Relaxed surfaces of Cu3AsSe3S (Cm)

Miller indices refer to the conventional cell with roughly a = 7.8 Å, b = 7.8 Å, c = 6.7 Å, beta = 125.3°. A slab's termination, or an adsorbate's site, needn't be the most stable one. Unless it was free, the lattice is the bulk crystal's, which may come from another functional.

A (221) slab (5 As, 15 Cu, 5 S and 15 Se atoms), relaxed in r2SCAN with the first 8 atoms held:
40
Lattice="5.4904 0 0 0.1215 15.4379 0 0 0 22.0812" pbc="T T F"
Cu 2.834 9.643 10.948
Cu 2.628 1.821 11.05
Se 1.366 3.845 11.001
Se 1.376 11.528 11.037
As 2.749 13.539 11.027
S 1.304 0.007 11.051
Cu 2.785 5.79 11.134
Se 1.371 7.756 11.09
As 2.837 2.003 7.014
Se 1.508 11.636 7.032
Se 1.23 0.209 7.064
S 1.381 3.719 7.162
Se 1.25 7.728 7.15
Cu 2.244 5.654 7.688
Cu 2.381 13.662 7.654
Cu 2.424 9.681 7.823
Cu 0.153 11.514 8.93
Cu 0.068 3.788 8.972
Cu 0.053 0.076 9.148
Se 4.093 5.684 9.102
As 5.419 7.747 9.101
S 4.187 9.744 9.123
Se 4.244 13.512 9.062
Se 4.039 1.956 9.167
S 4.156 5.883 12.944
Se 4.099 9.602 12.938
Se 4.09 1.797 12.984
As 5.372 3.917 12.954
Se 4.229 13.523 13.021
Cu 5.525 7.691 13.102
Cu 5.556 11.491 13.05
Cu 0.331 15.391 13.068
Cu 2.405 5.891 14.237
Cu 2.224 1.904 14.36
Cu 2.356 13.293 14.425
Se 1.199 3.96 14.905
S 1.38 11.384 14.881
Se 1.38 7.811 15.05
As 2.861 9.707 15.059
Se 1.553 15.33 15.069

A (221) slab with CO2H added as an adsorbate (10 As, 1 C, 30 Cu, 1 H, 2 O, 10 S and 30 Se atoms), relaxed in r2SCAN with the first 48 atoms held:
84
Lattice="10.9808 0 0 0.1215 15.4379 0 0 0 22.0812" pbc="T T F"
Se 1.38 7.811 5.781
Se 6.871 7.811 5.781
As 2.861 9.707 5.772
As 8.352 9.707 5.772
Se 1.553 15.33 5.762
Se 7.044 15.33 5.762
Se 1.199 3.96 5.926
Se 6.69 3.96 5.926
S 1.38 11.384 5.95
S 6.87 11.384 5.95
Cu 2.356 13.293 6.406
Cu 7.847 13.293 6.406
Cu 2.224 1.904 6.471
Cu 7.715 1.904 6.471
Cu 2.405 5.891 6.594
Cu 7.895 5.891 6.594
Cu 5.525 7.691 7.729
Cu 11.015 7.691 7.729
Se 4.09 1.797 7.847
Se 9.58 1.797 7.847
Cu 5.556 11.491 7.781
Cu 11.046 11.491 7.781
Se 4.229 13.523 7.81
Se 9.72 13.523 7.81
Cu 0.331 15.391 7.764
Cu 5.821 15.391 7.764
As 5.372 3.917 7.877
As 10.862 3.917 7.877
S 4.156 5.883 7.887
S 9.646 5.883 7.887
Se 4.099 9.602 7.894
Se 9.59 9.602 7.894
Cu 2.785 5.79 9.698
Cu 8.275 5.79 9.698
Se 1.371 7.756 9.742
Se 6.862 7.756 9.742
S 1.304 0.007 9.781
S 6.794 0.007 9.781
Cu 2.628 1.821 9.782
Cu 8.118 1.821 9.782
Se 1.366 3.845 9.83
Se 6.856 3.845 9.83
Se 1.376 11.528 9.794
Se 6.866 11.528 9.794
As 2.749 13.539 9.805
As 8.24 13.539 9.805
Cu 2.834 9.643 9.884
Cu 8.325 9.643 9.884
Cu 0.065 0.074 11.69
Cu 5.556 0.093 11.689
Se 4.027 1.951 11.676
Se 9.532 1.96 11.663
Se 4.096 5.68 11.727
Se 9.583 5.686 11.729
As 5.444 7.732 11.736
As 10.909 7.74 11.745
S 4.231 9.713 11.691
S 9.643 9.729 11.728
Se 4.247 13.521 11.749
Cu 11.005 11.527 11.758
Se 9.693 13.552 11.787
Cu 0.074 3.79 11.863
Cu 5.555 3.78 11.861
Cu 5.655 11.519 11.921
Cu 2.477 9.51 12.982
Cu 2.253 5.663 13.14
Cu 7.93 9.67 13.092
Cu 2.394 13.766 13.144
Cu 7.746 5.651 13.16
Cu 7.829 13.665 13.207
Se 1.59 11.614 13.638
S 1.382 3.732 13.679
S 6.869 3.72 13.673
Se 1.201 7.694 13.73
Se 6.742 7.713 13.707
Se 1.176 0.225 13.818
Se 6.706 0.226 13.782
As 2.823 2.012 13.835
As 8.329 2.008 13.818
Se 6.989 11.632 13.827
C 0.113 11.53 14.995
O 10.509 10.528 15.247
H 0.47 13.387 15.211
O 10.838 12.712 15.552

A (221) slab with CO2H added as an adsorbate (10 As, 1 C, 30 Cu, 1 H, 2 O, 10 S and 30 Se atoms), relaxed in r2SCAN with the first 48 atoms held:
84
Lattice="10.9808 0 0 0.1215 15.4379 0 0 0 22.0812" pbc="T T F"
Se 1.38 7.811 5.781
Se 6.871 7.811 5.781
As 2.861 9.707 5.772
As 8.352 9.707 5.772
Se 1.553 15.33 5.762
Se 7.044 15.33 5.762
Se 1.199 3.96 5.926
Se 6.69 3.96 5.926
S 1.38 11.384 5.95
S 6.87 11.384 5.95
Cu 2.356 13.293 6.406
Cu 7.847 13.293 6.406
Cu 2.224 1.904 6.471
Cu 7.715 1.904 6.471
Cu 2.405 5.891 6.594
Cu 7.895 5.891 6.594
Cu 5.525 7.691 7.729
Cu 11.015 7.691 7.729
Se 4.09 1.797 7.847
Se 9.58 1.797 7.847
Cu 5.556 11.491 7.781
Cu 11.046 11.491 7.781
Se 4.229 13.523 7.81
Se 9.72 13.523 7.81
Cu 0.331 15.391 7.764
Cu 5.821 15.391 7.764
As 5.372 3.917 7.877
As 10.862 3.917 7.877
S 4.156 5.883 7.887
S 9.646 5.883 7.887
Se 4.099 9.602 7.894
Se 9.59 9.602 7.894
Cu 2.785 5.79 9.698
Cu 8.275 5.79 9.698
Se 1.371 7.756 9.742
Se 6.862 7.756 9.742
S 1.304 0.007 9.781
S 6.794 0.007 9.781
Cu 2.628 1.821 9.782
Cu 8.118 1.821 9.782
Se 1.366 3.845 9.83
Se 6.856 3.845 9.83
Se 1.376 11.528 9.794
Se 6.866 11.528 9.794
As 2.749 13.539 9.805
As 8.24 13.539 9.805
Cu 2.834 9.643 9.884
Cu 8.325 9.643 9.884
Se 4.069 1.961 11.642
Cu 0.071 0.073 11.697
Cu 5.549 0.067 11.682
Se 9.532 1.945 11.672
Se 9.602 5.666 11.699
As 5.435 7.742 11.745
As 10.892 7.751 11.716
S 4.156 9.687 11.743
S 9.665 9.747 11.687
Cu 5.515 3.867 11.828
Se 4.028 5.744 11.776
Se 4.247 13.508 11.751
Se 9.71 13.53 11.772
Cu 0.083 3.755 11.851
Cu 0.111 11.539 11.857
Cu 5.609 11.472 11.886
Cu 7.916 9.708 13.006
Cu 7.758 5.637 13.112
Cu 2.368 13.583 13.188
Cu 7.834 13.677 13.165
Cu 2.781 9.491 13.548
S 6.841 3.731 13.638
S 1.508 3.829 13.556
Cu 2.555 5.798 13.684
Se 1.07 7.724 13.702
Se 6.816 7.72 13.656
Se 1.564 11.499 13.673
Se 1.284 0.197 13.757
Se 6.686 0.218 13.782
As 2.867 2.04 13.796
As 8.293 2.018 13.812
Se 6.969 11.643 13.787
O 3.788 8.714 15.042
O 3.632 6.457 15.201
C 3.99 7.597 15.582
H 4.568 7.627 16.521

A (20-1) slab with CO2H added as an adsorbate (3 As, 1 C, 9 Cu, 1 H, 2 O, 3 S and 9 Se atoms), relaxed in r2SCAN with the first 12 atoms held:
28
Lattice="6.7 0 0 -2.1721 6.3382 0 0 0 23.8751" pbc="T T F"
As -2.106 6.291 5.738
Se -0.083 2.361 5.797
Se 2.267 5.651 5.797
Cu 1.958 3.387 6.417
Cu 3.325 0.123 7.734
Cu 5.489 3.153 7.734
S 3.379 2.372 7.821
Se -1.094 5.568 7.844
Se -0.069 2.399 9.746
As 2.233 3.191 9.69
Se 2.236 5.626 9.746
Cu -2.158 6.328 9.826
Se 3.439 2.332 11.636
Cu -1.079 3.338 11.704
S -1.113 5.579 11.696
Cu 1.018 6.277 11.705
As 6.663 0.026 13.582
Se 0.089 2.477 13.61
Se 2.203 5.467 13.631
Cu 2.428 3.06 13.681
Cu 3.023 0.299 15.086
Cu 5.309 3.389 15.114
S 3.445 2.367 15.631
Se -1.186 5.652 15.614
C 2.212 3.194 16.725
H 3.466 4.633 16.819
O 1.159 2.699 16.99
O 2.592 4.389 17.171

A (20-1) slab with CO2H added as an adsorbate (3 As, 1 C, 9 Cu, 1 H, 2 O, 3 S and 9 Se atoms), relaxed in r2SCAN with the first 12 atoms held:
28
Lattice="6.7 0 0 -2.1721 6.3382 0 0 0 23.8751" pbc="T T F"
As -2.106 6.291 5.738
Se -0.083 2.361 5.797
Se 2.267 5.651 5.797
Cu 1.958 3.387 6.417
Cu 3.325 0.123 7.734
Cu 5.489 3.153 7.734
S 3.379 2.372 7.821
Se -1.094 5.568 7.844
Se -0.069 2.399 9.746
As 2.233 3.191 9.69
Se 2.236 5.626 9.746
Cu -2.158 6.328 9.826
Se 3.397 2.36 11.695
Cu -1.094 3.299 11.699
S -1.085 5.562 11.656
Cu 1.053 6.304 11.699
As 6.678 0.016 13.535
Se 0.047 2.467 13.62
Se 2.209 5.494 13.62
Cu 2.404 3.069 13.761
S 3.552 2.249 15.426
Se -1.187 5.634 15.485
Cu 3.312 0.085 15.597
Cu 5.521 3.178 15.597
O 0.246 3.215 16.934
O 1.566 5.063 16.934
C 1.216 3.918 17.314
H 1.842 3.471 18.102

A (20-1) slab with CO2H added as an adsorbate (3 As, 1 C, 9 Cu, 1 H, 2 O, 3 S and 9 Se atoms), relaxed in r2SCAN with the first 12 atoms held:
28
Lattice="6.7 0 0 -2.1721 6.3382 0 0 0 23.8751" pbc="T T F"
As -2.106 6.291 5.738
Se -0.083 2.361 5.797
Se 2.267 5.651 5.797
Cu 1.958 3.387 6.417
Cu 3.325 0.123 7.734
Cu 5.489 3.153 7.734
S 3.379 2.372 7.821
Se -1.094 5.568 7.844
Se -0.069 2.399 9.746
As 2.233 3.191 9.69
Se 2.236 5.626 9.746
Cu -2.158 6.328 9.826
Se 3.378 2.365 11.682
Cu -1.108 3.296 11.693
S -1.102 5.561 11.683
Cu 1.039 6.304 11.689
Se 0.044 2.398 13.596
Se 2.238 5.535 13.601
As -2.118 6.288 13.629
Cu 2.373 3.129 13.744
Cu 5.117 3.198 15.075
S 3.303 2.138 15.448
Cu 1.209 6.335 15.637
Se -1.081 5.394 15.654
O 1.86 5.084 16.938
O -0.138 4.168 17.444
C 1.097 4.304 17.573
H 1.589 3.674 18.331

A (221) slab with H added as an adsorbate (10 As, 30 Cu, 1 H, 10 S and 30 Se atoms), relaxed in r2SCAN with the first 48 atoms held:
81
Lattice="10.9808 0 0 0.1215 15.4379 0 0 0 22.0812" pbc="T T F"
Se 1.38 7.811 5.781
Se 6.871 7.811 5.781
As 2.861 9.707 5.772
As 8.352 9.707 5.772
Se 1.553 15.33 5.762
Se 7.044 15.33 5.762
Se 1.199 3.96 5.926
Se 6.69 3.96 5.926
S 1.38 11.384 5.95
S 6.87 11.384 5.95
Cu 2.356 13.293 6.406
Cu 7.847 13.293 6.406
Cu 2.224 1.904 6.471
Cu 7.715 1.904 6.471
Cu 2.405 5.891 6.594
Cu 7.895 5.891 6.594
Cu 5.525 7.691 7.729
Cu 11.015 7.691 7.729
Se 4.09 1.797 7.847
Se 9.58 1.797 7.847
Cu 5.556 11.491 7.781
Cu 11.046 11.491 7.781
Se 4.229 13.523 7.81
Se 9.72 13.523 7.81
Cu 0.331 15.391 7.764
Cu 5.821 15.391 7.764
As 5.372 3.917 7.877
As 10.862 3.917 7.877
S 4.156 5.883 7.887
S 9.646 5.883 7.887
Se 4.099 9.602 7.894
Se 9.59 9.602 7.894
Cu 2.785 5.79 9.698
Cu 8.275 5.79 9.698
Se 1.371 7.756 9.742
Se 6.862 7.756 9.742
S 1.304 0.007 9.781
S 6.794 0.007 9.781
Cu 2.628 1.821 9.782
Cu 8.118 1.821 9.782
Se 1.366 3.845 9.83
Se 6.856 3.845 9.83
Se 1.376 11.528 9.794
Se 6.866 11.528 9.794
As 2.749 13.539 9.805
As 8.24 13.539 9.805
Cu 2.834 9.643 9.884
Cu 8.325 9.643 9.884
Cu 0.074 0.077 11.699
Cu 5.55 0.089 11.687
Se 4.027 1.953 11.673
Se 9.534 1.958 11.663
Se 4.089 5.677 11.73
Se 9.582 5.689 11.731
As 5.44 7.726 11.726
As 10.906 7.746 11.738
S 4.249 9.712 11.674
S 9.649 9.734 11.725
Se 4.25 13.514 11.749
Cu 11.018 11.531 11.799
Se 9.696 13.55 11.784
Cu 0.07 3.793 11.861
Cu 5.553 3.781 11.86
Cu 5.672 11.516 11.926
Cu 2.514 9.509 12.978
Cu 7.893 9.681 13.033
Cu 7.739 5.65 13.154
Cu 2.254 5.67 13.153
Cu 7.819 13.662 13.186
Cu 2.429 13.802 13.166
Se 1.623 11.619 13.63
S 1.374 3.74 13.676
S 6.867 3.718 13.672
Se 1.21 7.715 13.727
Se 6.736 7.716 13.695
Se 1.173 0.234 13.83
Se 6.701 0.222 13.779
As 2.812 2.011 13.829
As 8.326 2.003 13.817
Se 6.989 11.631 13.848
H 0.698 11.474 14.765

A (20-1) slab with H added as an adsorbate (3 As, 9 Cu, 1 H, 3 S and 9 Se atoms), relaxed in r2SCAN with the first 12 atoms held:
25
Lattice="6.7 0 0 -2.1721 6.3382 0 0 0 23.8751" pbc="T T F"
As -2.106 6.291 5.738
Se -0.083 2.361 5.797
Se 2.267 5.651 5.797
Cu 1.958 3.387 6.417
Cu 3.325 0.123 7.734
Cu 5.489 3.153 7.734
S 3.379 2.372 7.821
Se -1.094 5.568 7.844
Se -0.069 2.399 9.746
As 2.233 3.191 9.69
Se 2.236 5.626 9.746
Cu -2.158 6.328 9.826
Se 3.441 2.328 11.637
Cu -1.081 3.337 11.709
S -1.112 5.581 11.69
Cu 1.021 6.279 11.709
As 6.649 0.037 13.566
Se 0.12 2.493 13.609
Se 2.209 5.417 13.609
Cu 2.471 3.021 13.735
Cu 2.995 0.238 15.022
Cu 5.274 3.428 15.022
S 3.52 2.272 15.632
Se -1.227 5.663 15.602
H 2.701 2.857 16.531

A (20-1) slab with H added as an adsorbate (3 As, 9 Cu, 1 H, 3 S and 9 Se atoms), relaxed in r2SCAN with the first 12 atoms held:
25
Lattice="6.7 0 0 -2.1721 6.3382 0 0 0 23.8751" pbc="T T F"
As -2.106 6.291 5.738
Se -0.083 2.361 5.797
Se 2.267 5.651 5.797
Cu 1.958 3.387 6.417
Cu 3.325 0.123 7.734
Cu 5.489 3.153 7.734
S 3.379 2.372 7.821
Se -1.094 5.568 7.844
Se -0.069 2.399 9.746
As 2.233 3.191 9.69
Se 2.236 5.626 9.746
Cu -2.158 6.328 9.826
Se 3.413 2.348 11.667
Cu -1.094 3.33 11.684
S -1.14 5.601 11.713
Cu 1.023 6.293 11.684
Se 0.077 2.371 13.54
Se 2.309 5.493 13.539
Cu 2.422 3.052 13.73
As -2.053 6.252 13.723
Cu 3.328 0.105 15.387
S 3.569 2.229 15.411
Cu 5.499 3.149 15.386
Se 0.158 4.667 16.564
H -0.915 5.433 17.217

A (20-1) slab with CH3 added as an adsorbate (3 As, 1 C, 9 Cu, 3 H, 3 S and 9 Se atoms), relaxed in r2SCAN with the first 12 atoms held:
28
Lattice="6.7 0 0 -2.1721 6.3382 0 0 0 23.8751" pbc="T T F"
As -2.106 6.291 5.738
Se -0.083 2.361 5.797
Se 2.267 5.651 5.797
Cu 1.958 3.387 6.417
Cu 3.325 0.123 7.734
Cu 5.489 3.153 7.734
S 3.379 2.372 7.821
Se -1.094 5.568 7.844
Se -0.069 2.399 9.746
As 2.233 3.191 9.69
Se 2.236 5.626 9.746
Cu -2.158 6.328 9.826
Se 3.434 2.331 11.636
Cu -1.084 3.339 11.706
S -1.113 5.581 11.693
Cu 1.017 6.278 11.707
As 6.658 0.027 13.577
Se 0.101 2.486 13.614
Se 2.207 5.431 13.614
Cu 2.451 3.029 13.714
Cu 3.016 0.258 15.047
Cu 5.255 3.391 15.051
S 3.444 2.319 15.625
Se -1.201 5.638 15.612
H 1.378 2.707 16.794
H 2.424 4.152 16.801
C 2.397 3.07 16.918
H 2.783 2.786 17.894

A (20-1) slab with CH3 added as an adsorbate (3 As, 1 C, 9 Cu, 3 H, 3 S and 9 Se atoms), relaxed in r2SCAN with the first 12 atoms held:
28
Lattice="6.7 0 0 -2.1721 6.3382 0 0 0 23.8751" pbc="T T F"
S 3.42 2.343 5.684
Se -1.123 5.589 5.872
Cu 3.037 0.347 6.354
Cu 5.184 3.353 6.354
Cu 2.432 3.049 7.524
As 6.674 0.019 7.833
Se 0.083 2.477 7.775
Se 2.212 5.456 7.775
Se 3.392 2.363 9.694
Cu -1.114 3.315 9.69
S -1.083 5.56 9.703
Cu 1.031 6.317 9.69
Cu 6.683 0.012 11.524
Se -0.074 2.423 11.653
As 2.261 3.171 11.681
Se 2.212 5.623 11.653
Se -1.078 5.556 13.512
S 3.374 2.376 13.557
Cu 3.349 0.104 13.664
Cu 5.516 3.136 13.665
Cu 1.958 3.387 14.952
As 6.595 0.075 15.385
Se -0.072 2.435 15.677
Se 2.201 5.617 15.676
H -1.373 4.663 16.941
H -0.327 6.123 16.939
C -1.349 5.751 16.959
H -1.884 6.135 17.825
